Relaxed structures from a DFT study of the asymmetric 64° grain boundary (8 -9 1 12)/(3 2 -5 -18) in hcp Ru

They can include metastable forms and reference structures, such as a clean host or a free molecule. Learned potentials proposed many of the starting structures, and made any amorphous part.

A form of the boundary (Ru304), relaxed in r2SCAN:
304
Lattice="10.6408 0 -0.0009 1.3638 11.6981 -0.0009 5.2461 -1.3514 33.517" pbc="T T T"
Ru 6.083 10.529 0.037
Ru 9.702 11.666 0.187
Ru 8.491 9.295 0.268
Ru 1.438 10.429 0.414
Ru 10.889 8.09 0.479
Ru 3.859 9.236 0.631
Ru 2.657 6.878 0.705
Ru 6.248 8.005 0.847
Ru 5.057 5.65 0.897
Ru 7.477 4.436 1.108
Ru 8.676 6.79 1.053
Ru 9.866 3.22 1.327
Ru 11.056 5.586 1.265
Ru 1.636 2.006 1.545
Ru 2.834 4.354 1.457
Ru 5.239 3.143 1.685
Ru 4.031 0.772 1.764
Ru 7.632 1.896 1.894
Ru 7.796 11.228 1.979
Ru 10.056 0.701 2.139
Ru 10.212 10.04 2.251
Ru 3.151 11.185 2.336
Ru 1.946 8.801 2.43
Ru 5.585 9.95 2.58
Ru 4.37 7.62 2.661
Ru 6.785 6.374 2.824
Ru 7.984 8.73 2.808
Ru 10.361 7.515 3.038
Ru 9.189 5.189 3.082
Ru 11.597 3.97 3.202
Ru 2.149 6.319 3.266
Ru 4.533 5.099 3.413
Ru 3.341 2.771 3.501
Ru 6.976 3.859 3.638
Ru 5.774 1.5 3.695
Ru 8.164 0.31 3.92
Ru 9.331 2.691 3.866
Ru 1.159 1.44 4.11
Ru 11.94 10.796 4.214
Ru 3.496 0.314 4.265
Ru 3.668 9.58 4.352
Ru 7.351 10.65 4.485
Ru 6.108 8.331 4.658
Ru 8.496 7.151 4.907
Ru 9.723 9.46 4.901
Ru 12.091 8.303 4.954
Ru 10.891 5.975 5.118
Ru 6.232 5.805 5.222
Ru 3.877 7.022 5.234
Ru 2.709 4.688 5.288
Ru 5.074 3.445 5.373
Ru 11.054 3.495 5.593
Ru 8.754 4.607 5.653
Ru 9.858 0.992 5.755
Ru 7.503 2.303 5.784
Ru 2.897 2.17 6.089
Ru 5.392 10.38 6.069
Ru 5.309 0.865 6.164
Ru 1.608 -0.087 6.326
Ru 7.623 -0.202 6.44
Ru 7.812 9.026 6.609
Ru 3.135 9.006 6.756
Ru 11.419 10.083 6.904
Ru 1.989 6.708 6.99
Ru 10.079 7.79 7.076
Ru 6.786 4.382 7.203
Ru 4.158 5.056 7.385
Ru 6.269 6.996 7.377
Ru 11.353 2.349 7.574
Ru 10.565 5.191 7.644
Ru 5.178 2.603 7.828
Ru 9.53 0.583 8.144
Ru 8.876 3.154 8.144
Ru 5.631 9.352 8.108
Ru 3.552 0.336 8.196
Ru 3.984 7.378 8.513
Ru 9.284 10.192 8.603
Ru 2.904 2.933 8.697
Ru 8.279 5.773 8.755
Ru 7.182 1.067 8.921
Ru 3.221 10.119 8.952
Ru 2.204 5.421 9.158
Ru 7.629 8.264 9.192
Ru 11.885 0.82 9.414
Ru 12.098 8.072 9.389
Ru 6.564 3.735 9.604
Ru 6.864 10.91 9.672
Ru 11.076 3.529 9.765
Ru 5.83 6.239 9.895
Ru 11.475 10.564 9.958
Ru 10.485 6.085 10.145
Ru 4.757 1.727 10.162
Ru 9.358 1.558 10.421
Ru 4.135 4.323 10.535
Ru 5.097 8.84 10.452
Ru 9.798 8.604 10.624
Ru 3.114 -0.256 10.785
Ru 8.767 4.089 10.82
Ru 3.39 6.876 10.964
Ru 9.06 11.211 11.012
Ru 2.359 2.332 11.204
Ru 8.037 6.655 11.238
Ru 13.348 9.445 11.404
Ru 7.016 2.064 11.509
Ru 12.31 4.897 11.642
Ru 7.357 9.227 11.679
Ru 11.268 0.337 11.849
Ru 6.318 4.68 11.946
Ru 11.651 7.484 12.009
Ru 5.309 0.097 12.138
Ru 10.604 2.922 12.276
Ru 5.638 7.215 12.348
Ru 10.938 10.049 12.483
Ru 4.591 2.694 12.58
Ru 9.923 5.504 12.69
Ru 4.934 9.828 12.818
Ru 8.889 0.925 12.936
Ru 3.91 5.257 13
Ru 9.223 8.07 13.125
Ru 2.881 0.699 13.222
Ru 8.211 3.51 13.368
Ru 3.224 7.837 13.443
Ru 8.546 10.643 13.576
Ru 12.835 3.278 13.655
Ru 7.527 6.087 13.808
Ru 13.171 10.412 13.855
Ru 6.481 1.525 14.008
Ru 12.144 5.864 14.074
Ru 6.833 8.659 14.226
Ru 11.121 1.295 14.31
Ru 5.799 4.101 14.461
Ru 11.461 8.427 14.499
Ru 4.778 -0.455 14.679
Ru 10.435 3.877 14.744
Ru 5.108 6.675 14.878
Ru 10.77 11.006 14.954
Ru 4.077 2.117 15.104
Ru 9.745 6.449 15.161
Ru 4.418 9.253 15.325
Ru 8.717 1.887 15.396
Ru 3.392 4.697 15.534
Ru 9.059 9.021 15.608
Ru 13.008 0.13 15.752
Ru 8.022 4.463 15.815
Ru 7.001 -0.097 16.032
Ru 13.346 7.27 15.962
Ru 12.314 2.714 16.176
Ru 7.338 7.04 16.251
Ru 12.655 9.847 16.392
Ru 6.308 2.478 16.482
Ru 11.628 5.291 16.608
Ru 6.65 9.616 16.685
Ru 10.598 0.728 16.832
Ru 5.62 5.054 16.91
Ru 10.94 7.867 17.035
Ru 4.593 0.497 17.126
Ru 9.91 3.304 17.266
Ru 4.934 7.631 17.341
Ru 10.247 10.441 17.485
Ru 3.902 3.074 17.555
Ru 9.226 5.882 17.703
Ru 4.24 10.214 17.765
Ru 8.189 1.323 17.91
Ru 13.856 5.647 17.983
Ru 8.531 8.457 18.121
Ru 12.83 1.092 18.192
Ru 7.503 3.895 18.357
Ru 13.171 8.228 18.414
Ru 6.478 -0.662 18.564
Ru 12.14 3.67 18.64
Ru 6.812 6.468 18.774
Ru 12.47 10.8 18.839
Ru 5.787 1.918 19.018
Ru 11.449 6.244 19.057
Ru 6.127 9.049 19.207
Ru 10.415 1.685 19.292
Ru 5.104 4.481 19.443
Ru 10.767 8.819 19.509
Ru 4.077 -0.067 19.662
Ru 9.721 4.258 19.709
Ru 8.702 -0.298 19.941
Ru 4.413 7.066 19.863
Ru 14.024 2.508 20.074
Ru 9.037 6.835 20.149
Ru 14.367 9.645 20.295
Ru 8.024 2.274 20.393
Ru 13.338 5.088 20.517
Ru 8.359 9.419 20.581
Ru 12.314 0.516 20.699
Ru 7.325 4.84 20.828
Ru 12.657 7.651 20.938
Ru 6.31 0.295 21.035
Ru 11.61 3.13 21.169
Ru 6.644 7.422 21.241
Ru 11.939 10.247 21.38
Ru 5.597 2.86 21.508
Ru 10.93 5.665 21.572
Ru 5.98 10.007 21.668
Ru 9.891 1.118 21.838
Ru 4.938 5.448 21.875
Ru 10.232 8.281 22.008
Ru 3.9 0.899 22.113
Ru 9.211 3.69 22.279
Ru 14.889 8.013 22.313
Ru 8.188 -0.867 22.505
Ru 13.858 3.468 22.553
Ru 8.481 6.255 22.698
Ru 14.134 10.601 22.733
Ru 7.45 1.74 22.894
Ru 13.113 6.021 22.982
Ru 12.151 1.504 23.066
Ru 7.89 8.787 23.096
Ru 6.763 4.259 23.372
Ru 12.491 8.618 23.356
Ru 5.773 -0.219 23.56
Ru 11.418 4.106 23.622
Ru 10.384 -0.566 23.845
Ru 6.172 6.816 23.753
Ru 10.684 6.61 23.913
Ru 5.15 2.272 24.128
Ru 5.363 9.525 24.103
Ru 9.619 2.081 24.326
Ru 15.044 4.923 24.359
Ru 14.027 0.225 24.565
Ru 10.066 9.277 24.597
Ru 8.969 4.571 24.762
Ru 14.344 7.411 24.821
Ru 7.964 0.152 24.914
Ru 13.264 2.966 25.004
Ru 13.696 10.008 25.321
Ru 11.617 0.992 25.409
Ru 8.372 7.191 25.374
Ru 7.718 9.762 25.374
Ru 12.07 7.741 25.689
Ru 6.683 5.153 25.874
Ru 5.895 7.995 25.943
Ru 10.979 3.348 26.14
Ru 13.09 5.289 26.132
Ru 10.462 5.963 26.314
Ru 7.169 2.555 26.441
Ru 15.259 3.636 26.527
Ru 5.829 0.261 26.613
Ru 14.113 1.339 26.762
Ru 9.436 1.319 26.909
Ru 9.625 10.546 27.078
Ru 15.64 10.432 27.191
Ru 11.856 -0.035 27.449
Ru 14.351 8.175 27.428
Ru 11.939 9.48 27.353
Ru 9.745 8.042 27.734
Ru 7.39 9.353 27.763
Ru 8.494 5.738 27.865
Ru 6.194 6.85 27.925
Ru 12.174 6.9 28.144
Ru 14.539 5.656 28.229
Ru 13.371 3.323 28.284
Ru 11.016 4.54 28.295
Ru 6.357 4.37 28.4
Ru 7.525 0.884 28.616
Ru 5.157 2.042 28.563
Ru 8.752 3.193 28.61
Ru 11.139 2.013 28.859
Ru 9.897 -0.306 29.032
Ru 13.58 0.765 29.165
Ru 5.308 -0.451 29.304
Ru 13.752 10.03 29.252
Ru 16.089 8.905 29.408
Ru 9.084 10.034 29.597
Ru 7.917 7.654 29.652
Ru 11.474 8.844 29.822
Ru 10.272 6.485 29.879
Ru 13.907 7.574 30.016
Ru 12.715 5.245 30.104
Ru 15.099 4.026 30.252
Ru 5.65 6.374 30.315
Ru 8.059 5.156 30.435
Ru 6.887 2.83 30.48
Ru 9.264 1.614 30.709
Ru 10.463 3.971 30.693
Ru 11.663 0.395 30.938
Ru 12.878 2.724 30.857
Ru 15.302 1.544 31.088
Ru 14.097 -0.84 31.182
Ru 7.036 0.304 31.266
Ru 7.192 9.644 31.379
Ru 9.452 -0.883 31.539
Ru 9.616 8.449 31.624
Ru 12.009 7.201 31.832
Ru 13.217 9.572 31.753
Ru 15.612 8.338 31.973
Ru 14.414 5.99 32.06
Ru 7.382 7.124 32.19
Ru 6.192 4.759 32.253
Ru 9.771 5.908 32.41
Ru 8.571 3.554 32.465
Ru 12.191 4.695 32.62
Ru 11 2.339 32.67
Ru 14.591 3.467 32.813
Ru 13.389 1.109 32.886
Ru 6.359 2.254 33.038
Ru 15.81 -0.085 33.104
Ru 8.756 1.05 33.249
Ru 7.546 -1.321 33.33
Ru 11.165 -0.184 33.481

A form of the boundary (Ru286), relaxed in r2SCAN:
286
Lattice="10.6408 0 0.0038 1.3638 11.6981 -0.0028 0.0761 -5.4498 31.5668" pbc="T T T"
Ru 10.723 4.674 0.041
Ru 3.688 5.817 0.186
Ru 2.486 3.449 0.255
Ru 6.088 4.588 0.397
Ru 4.885 2.236 0.472
Ru 8.5 3.372 0.629
Ru 7.302 1.013 0.69
Ru 10.887 2.152 0.845
Ru 11.061 11.507 0.902
Ru 2.662 0.94 1.061
Ru 2.831 10.293 1.133
Ru 5.23 9.07 1.324
Ru 6.42 11.419 1.276
Ru 7.639 7.853 1.548
Ru 8.848 10.206 1.468
Ru 11.232 9.009 1.696
Ru 10.035 6.635 1.766
Ru 3.003 7.772 1.884
Ru 1.799 5.416 1.987
Ru 5.407 6.557 2.125
Ru 4.201 4.182 2.207
Ru 7.797 5.311 2.33
Ru 6.599 2.942 2.414
Ru 10.227 4.114 2.574
Ru 9.014 1.75 2.683
Ru 1.953 2.898 2.778
Ru 0.756 0.522 2.851
Ru 4.391 1.664 3.016
Ru 4.541 11.032 3.101
Ru 6.783 0.444 3.239
Ru 6.967 9.797 3.272
Ru 9.355 8.599 3.498
Ru 10.526 10.923 3.465
Ru 1.125 7.398 3.636
Ru 2.32 9.731 3.692
Ru 4.702 8.512 3.842
Ru 3.506 6.186 3.938
Ru 5.938 4.91 4.136
Ru 7.139 7.267 4.077
Ru 8.329 3.717 4.349
Ru 9.487 6.101 4.298
Ru 1.331 4.848 4.55
Ru 10.742 2.51 4.67
Ru 3.657 3.723 4.709
Ru 2.483 1.294 4.792
Ru 6.155 2.36 4.926
Ru 4.917 0.039 5.11
Ru 8.537 1.21 5.271
Ru 8.666 10.568 5.328
Ru 0.27 0.039 5.357
Ru 11.056 9.4 5.545
Ru 2.876 8.102 5.723
Ru 6.39 9.208 5.657
Ru 4.029 10.437 5.678
Ru 5.236 6.846 5.802
Ru 11.225 6.917 6.019
Ru 8.918 8.026 6.063
Ru 10.024 4.439 6.171
Ru 7.662 5.71 6.215
Ru 4.203 2.097 6.515
Ru 3.056 5.571 6.526
Ru 5.479 4.271 6.606
Ru 1.729 3.31 6.801
Ru 7.814 3.197 6.863
Ru 6.675 0.706 7.065
Ru 1.926 0.719 7.186
Ru 10.155 1.636 7.359
Ru 2.087 10.153 7.434
Ru 6.949 7.791 7.645
Ru 5.08 -1.302 7.795
Ru 4.303 8.472 7.809
Ru 0.875 5.754 8
Ru 10.717 8.535 8.085
Ru 5.329 6.021 8.257
Ru 8.78 -0.632 8.375
Ru 4.425 1.043 8.532
Ru 9.715 3.956 8.547
Ru 3.717 3.74 8.636
Ru 9.036 6.526 8.605
Ru 2.775 -0.92 8.942
Ru 8.054 1.944 9.059
Ru 3.06 6.341 9.129
Ru 8.423 9.153 9.2
Ru 7.337 4.479 9.342
Ru 2.022 1.82 9.398
Ru 6.411 -0.033 9.628
Ru 2.373 8.818 9.586
Ru 0.3 -0.217 9.818
Ru 1.403 4.215 9.847
Ru 5.653 2.607 10.107
Ru 6.698 7.109 10.05
Ru 11.236 6.918 10.204
Ru 5.994 9.635 10.319
Ru 10.273 2.281 10.396
Ru 10.631 9.482 10.534
Ru 4.919 5.126 10.595
Ru 9.516 4.952 10.83
Ru 3.879 0.549 10.884
Ru 8.586 0.305 11.015
Ru 4.294 7.72 10.98
Ru 3.273 3.143 11.226
Ru 8.921 7.491 11.252
Ru 2.19 -1.427 11.403
Ru 7.849 2.918 11.45
Ru 2.516 5.73 11.637
Ru 6.832 -1.646 11.677
Ru 1.502 1.15 11.848
Ru 7.181 5.46 11.947
Ru 6.153 0.928 12.102
Ru 1.828 8.294 12.07
Ru 0.789 3.737 12.291
Ru 10.449 -0.821 12.45
Ru 6.476 8.079 12.382
Ru 5.47 3.496 12.578
Ru 10.762 6.318 12.706
Ru 4.429 -1.084 12.778
Ru 9.733 1.748 12.915
Ru 4.748 6.092 13.019
Ru 10.087 8.903 13.12
Ru 3.729 1.528 13.257
Ru 9.054 4.322 13.362
Ru 4.071 8.653 13.448
Ru 8.025 -0.234 13.546
Ru 3.041 4.103 13.66
Ru 8.368 6.908 13.798
Ru 2.021 -0.461 13.874
Ru 7.342 2.34 14.003
Ru 2.35 6.679 14.097
Ru 6.32 -2.211 14.228
Ru 1.328 2.114 14.302
Ru 6.639 4.925 14.443
Ru 0.296 -2.435 14.506
Ru 5.627 0.36 14.656
Ru 11.283 4.696 14.741
Ru 10.257 0.126 14.934
Ru 5.957 7.498 14.892
Ru 4.934 2.942 15.107
Ru 10.593 7.277 15.169
Ru 3.907 -1.625 15.317
Ru 9.564 2.71 15.371
Ru 4.234 5.516 15.546
Ru 8.544 -1.854 15.592
Ru 3.21 0.951 15.747
Ru 8.882 5.289 15.818
Ru 7.858 0.723 16.02
Ru 3.548 8.094 15.973
Ru 2.528 3.529 16.194
Ru 8.185 7.865 16.248
Ru 1.499 -1.037 16.396
Ru 7.158 3.297 16.458
Ru 1.835 6.114 16.631
Ru 6.135 -1.259 16.673
Ru 0.809 1.543 16.824
Ru 6.465 5.88 16.909
Ru 5.453 1.315 17.122
Ru 11.796 8.675 17.059
Ru 10.764 4.126 17.264
Ru 5.772 8.451 17.337
Ru 9.742 -0.439 17.468
Ru 4.75 3.9 17.562
Ru 10.071 6.701 17.692
Ru 3.724 -0.669 17.767
Ru 9.051 2.136 17.905
Ru 4.067 6.473 18.019
Ru 8.021 -2.414 18.117
Ru 3.038 1.917 18.203
Ru 8.363 4.711 18.309
Ru 2.005 -2.664 18.445
Ru 7.344 0.147 18.547
Ru 2.359 4.491 18.65
Ru 7.663 7.323 18.787
Ru 1.33 -0.078 18.859
Ru 6.622 2.744 18.987
Ru 1.643 7.061 19.116
Ru 5.616 -1.839 19.183
Ru 11.303 2.502 19.274
Ru 10.264 -2.055 19.495
Ru 5.939 5.312 19.463
Ru 4.911 0.779 19.618
Ru 10.59 5.089 19.717
Ru 9.576 0.51 19.928
Ru 5.26 7.886 19.888
Ru 4.243 3.322 20.115
Ru 9.903 7.666 20.162
Ru 3.171 -1.251 20.314
Ru 8.819 3.096 20.339
Ru 7.798 -1.481 20.585
Ru 3.506 5.934 20.55
Ru 2.576 1.288 20.735
Ru 8.213 5.691 20.682
Ru 1.461 -3.243 21.031
Ru 7.173 1.113 20.97
Ru 6.098 -3.395 21.246
Ru 1.819 3.959 21.169
Ru 0.856 -0.678 21.361
Ru 5.394 -0.87 21.515
Ru 6.439 3.632 21.458
Ru 10.689 2.024 21.718
Ru 11.792 6.456 21.748
Ru 5.681 6.272 21.938
Ru 9.719 -2.579 21.98
Ru 4.755 1.76 22.224
Ru 10.07 4.42 22.167
Ru 3.669 -2.913 22.365
Ru 9.032 -0.102 22.437
Ru 4.038 4.295 22.506
Ru 9.317 7.159 22.623
Ru 8.375 2.5 22.929
Ru 3.056 -0.287 22.96
Ru 2.377 2.283 23.018
Ru 7.667 5.196 23.033
Ru 3.312 6.872 23.191
Ru 6.763 0.219 23.308
Ru 1.375 -2.295 23.48
Ru 11.217 0.486 23.565
Ru 7.789 -2.232 23.756
Ru 7.012 7.542 23.77
Ru 5.143 -1.551 23.921
Ru 10.005 -3.913 24.131
Ru 1.937 4.604 24.206
Ru 10.166 5.52 24.38
Ru 5.417 5.534 24.5
Ru 4.278 3.042 24.703
Ru 10.363 2.93 24.764
Ru 9.036 0.668 25.039
Ru 6.613 1.968 24.959
Ru 7.889 4.142 25.051
Ru 4.43 0.53 25.35
Ru 2.068 1.8 25.394
Ru 3.174 -1.786 25.502
Ru 0.867 -0.678 25.546
Ru 9.216 -1.862 25.842
Ru 6.856 -0.606 25.763
Ru 8.063 -4.198 25.887
Ru 5.702 -2.969 25.908
Ru 1.037 -3.16 26.02
Ru 3.426 -4.328 26.237
Ru 11.822 6.201 26.208
Ru 3.555 5.03 26.294
Ru 7.175 6.2 26.455
Ru 5.937 3.879 26.639
Ru 9.609 4.946 26.773
Ru 8.435 2.516 26.856
Ru 1.35 3.73 26.896
Ru 10.761 1.392 27.015
Ru 3.763 2.523 27.216
Ru 2.605 0.138 27.267
Ru 6.154 1.33 27.429
Ru 4.953 -1.028 27.488
Ru 8.586 0.054 27.627
Ru 7.39 -2.273 27.723
Ru 9.772 -3.491 27.873
Ru 10.967 -1.158 27.929
Ru 1.566 -4.683 28.1
Ru 2.737 -2.36 28.067
Ru 5.125 -3.558 28.293
Ru 5.309 5.796 28.326
Ru 7.551 -4.793 28.465
Ru 7.701 4.576 28.549
Ru 11.336 5.718 28.714
Ru 10.139 3.342 28.788
Ru 3.078 4.49 28.882
Ru 1.865 2.125 28.992
Ru 4.295 0.928 29.235
Ru 5.493 3.297 29.151
Ru 6.685 -0.317 29.44
Ru 7.891 2.057 29.358
Ru 10.293 0.824 29.578
Ru 9.089 -1.533 29.681
Ru 2.057 -0.395 29.799
Ru 0.86 -2.769 29.869
Ru 4.453 -1.613 30.017
Ru 3.244 -3.966 30.097
Ru 6.862 -2.83 30.242
Ru 5.672 -5.179 30.29
Ru 9.261 -4.054 30.432
Ru 9.43 5.299 30.504
Ru 1.031 -5.267 30.663
Ru 1.205 4.088 30.72
Ru 3.592 2.867 30.936
Ru 4.79 5.226 30.875
Ru 7.207 4.003 31.093
Ru 6.004 1.652 31.168
Ru 9.606 2.79 31.31
Ru 8.404 0.422 31.379
Ru 1.369 1.566 31.525

A form of the boundary (Ru300), relaxed in r2SCAN:
300
Lattice="10.6408 0 -0.0092 1.3638 11.6981 -0.0105 1.5779 -4.2829 33.0695" pbc="T T T"
Ru 2.491 6.42 0.081
Ru 1.295 4.067 0.152
Ru 4.882 5.192 0.302
Ru 3.682 2.839 0.356
Ru 7.297 3.984 0.501
Ru 6.097 1.633 0.588
Ru 9.698 2.774 0.723
Ru 8.499 0.407 0.792
Ru 1.462 1.551 0.931
Ru 1.624 10.896 1.008
Ru 3.866 0.34 1.167
Ru 4.033 9.678 1.234
Ru 6.422 8.456 1.436
Ru 7.606 10.811 1.367
Ru 10.044 9.594 1.588
Ru 8.846 7.239 1.67
Ru 1.788 8.373 1.804
Ru 11.228 6.005 1.865
Ru 4.216 7.155 2.018
Ru 3.007 4.8 2.124
Ru 6.599 5.949 2.241
Ru 5.402 3.571 2.303
Ru 9.023 4.716 2.441
Ru 7.813 2.382 2.527
Ru 10.225 1.153 2.744
Ru 0.78 3.508 2.704
Ru 3.146 2.275 2.9
Ru 1.975 -0.054 2.961
Ru 5.586 1.063 3.124
Ru 5.736 10.419 3.227
Ru 7.962 -0.14 3.307
Ru 8.141 9.192 3.353
Ru 11.782 10.331 3.526
Ru 10.562 7.963 3.621
Ru 2.316 6.752 3.777
Ru 3.487 9.149 3.775
Ru 5.967 7.884 3.968
Ru 4.733 5.559 4.099
Ru 7.145 4.335 4.21
Ru 8.326 6.654 4.261
Ru 10.697 5.436 4.419
Ru 9.54 3.124 4.507
Ru 2.526 4.24 4.705
Ru 1.311 1.924 4.812
Ru 4.841 3.081 4.77
Ru 3.691 0.655 4.921
Ru 7.309 1.8 5.043
Ru 6.084 -0.558 5.214
Ru 9.635 0.623 5.172
Ru 9.865 9.911 5.221
Ru 1.534 -0.619 5.516
Ru 4.041 7.489 5.608
Ru 1.63 8.781 5.658
Ru 7.671 8.626 5.821
Ru 5.241 9.804 5.802
Ru 1.738 6.274 6.21
Ru 6.365 6.372 6.195
Ru 10.086 7.389 6.17
Ru 11.285 3.888 6.441
Ru 8.888 5.032 6.446
Ru 6.546 3.807 6.53
Ru 5.349 1.553 6.731
Ru 4.196 4.839 6.792
Ru 10.169 -0.893 7.031
Ru 9.314 2.318 7.036
Ru 7.658 0.176 7.189
Ru 3.308 0.035 7.445
Ru 2.72 2.563 7.484
Ru 9.522 9.385 7.684
Ru 3.105 9.705 7.815
Ru 3.539 7.144 7.896
Ru 8.202 7.083 7.943
Ru 7.016 9.756 7.926
Ru 0.934 0.752 8.367
Ru 7.201 2.327 8.392
Ru 1.979 5.151 8.376
Ru 11.789 7.77 8.427
Ru 6.535 5.103 8.6
Ru 5.538 0.405 8.928
Ru 10.837 3.208 8.917
Ru 5.864 7.615 8.916
Ru 4.801 3.021 9.082
Ru 10.136 5.781 9.207
Ru 11.179 10.322 9.362
Ru 9.167 1.193 9.518
Ru 5.11 10.14 9.509
Ru 4.194 5.508 9.65
Ru 3.102 1.068 9.784
Ru 9.489 8.346 9.933
Ru 8.478 3.866 9.971
Ru 7.45 -0.823 10.112
Ru 3.391 8.229 10.116
Ru 2.451 3.54 10.294
Ru 7.741 6.419 10.429
Ru 1.431 -0.943 10.48
Ru 6.681 1.826 10.746
Ru 1.693 6.195 10.689
Ru 7.054 9.002 10.806
Ru 11.344 1.599 10.899
Ru 6.041 4.389 11.082
Ru 11.706 8.701 11.207
Ru 10.663 4.197 11.308
Ru 4.968 -0.151 11.357
Ru 5.322 7.009 11.482
Ru 9.599 -0.347 11.632
Ru 4.32 2.433 11.716
Ru 9.982 6.707 11.811
Ru 8.946 2.203 11.994
Ru 4.629 9.569 11.969
Ru 3.599 5.009 12.137
Ru 9.252 9.349 12.255
Ru 2.588 0.463 12.371
Ru 8.246 4.77 12.436
Ru 2.932 7.567 12.603
Ru 7.224 0.192 12.681
Ru 1.883 3.022 12.794
Ru 7.544 7.363 12.871
Ru 0.867 -1.526 13.033
Ru 6.525 2.802 13.134
Ru 11.856 5.59 13.236
Ru 6.866 9.92 13.318
Ru 10.823 1.051 13.46
Ru 5.838 5.374 13.52
Ru 11.151 8.17 13.691
Ru 4.802 0.825 13.762
Ru 10.138 3.62 13.889
Ru 5.149 7.938 13.965
Ru 9.102 -0.948 14.128
Ru 4.125 3.384 14.193
Ru 9.43 6.189 14.316
Ru 3.093 -1.165 14.41
Ru 8.415 1.632 14.548
Ru 3.437 5.959 14.624
Ru 2.407 1.406 14.836
Ru 8.747 8.765 14.767
Ru 7.724 4.213 14.973
Ru 2.745 8.54 15.056
Ru 6.696 -0.351 15.204
Ru 1.713 3.98 15.26
Ru 7.041 6.784 15.415
Ru 11.326 -0.578 15.482
Ru 6.008 2.223 15.639
Ru 11.671 6.547 15.707
Ru 6.342 9.365 15.841
Ru 10.641 2 15.92
Ru 5.322 4.801 16.067
Ru 10.977 9.129 16.138
Ru 4.287 0.242 16.284
Ru 9.954 4.568 16.349
Ru 4.626 7.377 16.487
Ru 8.928 0.011 16.58
Ru 3.6 2.82 16.718
Ru 9.267 7.147 16.784
Ru 2.577 -1.741 16.929
Ru 8.232 2.588 17.001
Ru 2.913 5.389 17.147
Ru 7.211 -1.976 17.227
Ru 1.883 0.841 17.361
Ru 7.545 5.166 17.429
Ru 2.228 7.967 17.585
Ru 6.513 0.605 17.653
Ru 11.841 3.409 17.807
Ru 6.858 7.74 17.864
Ru 10.809 -1.151 18.011
Ru 5.829 3.176 18.094
Ru 11.147 5.983 18.232
Ru 4.807 -1.376 18.3
Ru 10.117 1.43 18.444
Ru 5.139 5.757 18.52
Ru 10.46 8.554 18.658
Ru 4.123 1.199 18.752
Ru 9.429 4.005 18.874
Ru 4.452 8.336 18.94
Ru 8.405 -0.55 19.103
Ru 3.415 3.768 19.178
Ru 8.752 6.563 19.305
Ru 2.403 -0.782 19.377
Ru 7.715 2.015 19.547
Ru 2.73 6.338 19.607
Ru 6.688 -2.532 19.75
Ru 1.697 1.798 19.831
Ru 7.029 4.587 19.933
Ru 12.687 8.915 20.034
Ru 6.009 0.025 20.196
Ru 11.67 4.366 20.273
Ru 6.33 7.197 20.386
Ru 10.622 -0.178 20.464
Ru 5.308 2.618 20.631
Ru 10.966 6.926 20.697
Ru 4.302 -1.96 20.812
Ru 9.955 2.379 20.93
Ru 8.925 -2.181 21.099
Ru 4.608 5.185 21.074
Ru 3.572 0.682 21.256
Ru 9.234 4.956 21.351
Ru 3.955 7.735 21.436
Ru 8.232 0.38 21.586
Ru 8.586 7.54 21.71
Ru 2.891 3.192 21.759
Ru 1.848 -1.312 21.86
Ru 7.512 3 21.986
Ru 2.21 5.79 22.168
Ru 6.5 -1.613 22.262
Ru 6.872 5.563 22.321
Ru 11.861 1.193 22.379
Ru 5.813 0.97 22.638
Ru 12.123 8.331 22.587
Ru 11.103 3.849 22.774
Ru 10.163 -0.841 22.951
Ru 6.103 8.212 22.955
Ru 4.064 -0.957 23.135
Ru 5.076 3.522 23.096
Ru 10.452 6.321 23.283
Ru 9.359 1.881 23.418
Ru 4.387 6.196 23.549
Ru 8.443 -2.752 23.559
Ru 2.375 -2.934 23.706
Ru 3.417 1.608 23.86
Ru 8.753 4.368 23.986
Ru 8.016 6.984 24.14
Ru 7.689 -0.226 24.151
Ru 2.717 4.18 24.15
Ru 7.019 2.286 24.468
Ru 1.765 -0.381 24.641
Ru 11.574 2.238 24.691
Ru 6.353 5.062 24.675
Ru 12.62 6.637 24.7
Ru 6.538 -2.368 25.141
Ru 5.351 0.305 25.124
Ru 10.015 0.245 25.171
Ru 10.449 -2.316 25.253
Ru 4.032 -1.997 25.384
Ru 10.834 4.826 25.583
Ru 10.246 7.354 25.622
Ru 5.896 7.212 25.878
Ru 4.24 5.071 26.032
Ru 3.385 8.282 26.036
Ru 9.358 2.549 26.276
Ru 8.205 5.835 26.336
Ru 7.008 3.582 26.537
Ru 4.666 2.357 26.621
Ru 2.269 3.501 26.626
Ru 3.468 -0.001 26.898
Ru 7.189 1.017 26.873
Ru 11.816 1.115 26.857
Ru 5.883 -1.237 27.247
Ru 8.313 -2.415 27.265
Ru 11.924 -1.392 27.41
Ru 9.513 -0.1 27.459
Ru 12.02 8.008 27.551
Ru 3.689 -2.522 27.846
Ru 3.918 6.765 27.896
Ru 7.47 7.947 27.853
Ru 6.245 5.589 28.025
Ru 9.863 6.734 28.146
Ru 8.713 4.307 28.298
Ru 12.243 5.464 28.255
Ru 11.027 3.149 28.362
Ru 2.856 1.953 28.648
Ru 4.014 4.265 28.561
Ru 5.228 0.735 28.806
Ru 6.409 3.054 28.857
Ru 8.821 1.83 28.969
Ru 7.586 -0.496 29.099
Ru 10.067 -1.76 29.292
Ru 11.238 0.637 29.29
Ru 2.992 -0.574 29.446
Ru 1.772 -2.942 29.542
Ru 5.413 -1.803 29.714
Ru 7.818 -3.03 29.84
Ru 5.592 7.528 29.76
Ru 7.968 6.325 29.943
Ru 11.579 7.443 30.106
Ru 10.408 5.114 30.167
Ru 3.329 6.236 30.324
Ru 12.774 3.881 30.364
Ru 5.741 5.006 30.541
Ru 4.531 2.673 30.627
Ru 6.955 1.44 30.827
Ru 8.152 3.818 30.764
Ru 10.547 2.589 30.943
Ru 9.338 0.233 31.049
Ru 2.326 1.384 31.202
Ru 11.765 -0.985 31.264
Ru 4.708 0.15 31.397
Ru 3.51 -2.205 31.479
Ru 7.132 -1.067 31.632
Ru 5.948 -3.422 31.701
Ru 9.52 -2.289 31.834
Ru 9.688 7.048 31.9
Ru 11.93 -3.507 32.06
Ru 12.092 5.838 32.136
Ru 3.856 4.615 32.344
Ru 5.055 6.982 32.275
Ru 7.457 5.756 32.479
Ru 6.257 3.405 32.566
Ru 9.872 4.55 32.711
Ru 8.671 2.197 32.766
Ru 12.259 3.322 32.915
Ru 11.062 0.969 32.986
